Relaxed crystal structures

LaB3O6 (R3), relaxed in PBE:
{"group": "R3", "cell": {"a": 7.001, "c": 6.318}, "sites": [["La", "3a", 0, 0, 0], ["B", "9b", 0.3678, 0.4802, 0.1163], ["O", "9b", 0.1566, 0.4559, 0.0507], ["O", "9b", 0.403, 0.3042, 1.016]]}

LaBO3 (P21/m), relaxed in PBE:
{"group": "P2_1/m", "cell": {"a": 6.475, "b": 5.127, "c": 4.196, "beta": 109.43}, "sites": [["La", "2e", 0.2762, 0.25, 0.16], ["B", "2e", 0.7532, 0.25, 0.2533], ["O", "2e", 0.8875, 0.25, 0.0577], ["O", "4f", 0.6711, 0.4827, 0.3271]]}

LaBO3 (R-3c), relaxed in PBE:
{"group": "R-3c", "cell": {"a": 5.187, "c": 18.307}, "sites": [["La", "6b", 0, 0, 0], ["B", "6a", 0, 0, 0.25], ["O", "18e", 0.2678, 0, 0.25]]}

LaB3O6 (Cccm), relaxed in PBE:
{"group": "Cccm", "cell": {"a": 6.665, "b": 8.181, "c": 8.09}, "sites": [["La", "4a", 0, 0, 0.25], ["B", "4b", 0, 0.5, 0.25], ["B", "8l", 0.075, 0.3251, 0], ["O", "8l", 0.0207, 0.82, 0], ["O", "16m", 0.137, 0.4022, 0.1471]]}

La2Si2O7 (C2/m), relaxed in PBE:
{"group": "C2/m", "cell": {"a": 7.291, "b": 9.562, "c": 4.826, "beta": 101.11}, "sites": [["La", "4g", 0, 0.3045, 0], ["Si", "4i", 0.2112, 0, 0.4167], ["O", "2c", 0, 0, 0.5], ["O", "4i", 0.3662, 0, 0.7121], ["O", "8j", 0.2328, 0.1419, 0.2315]]}
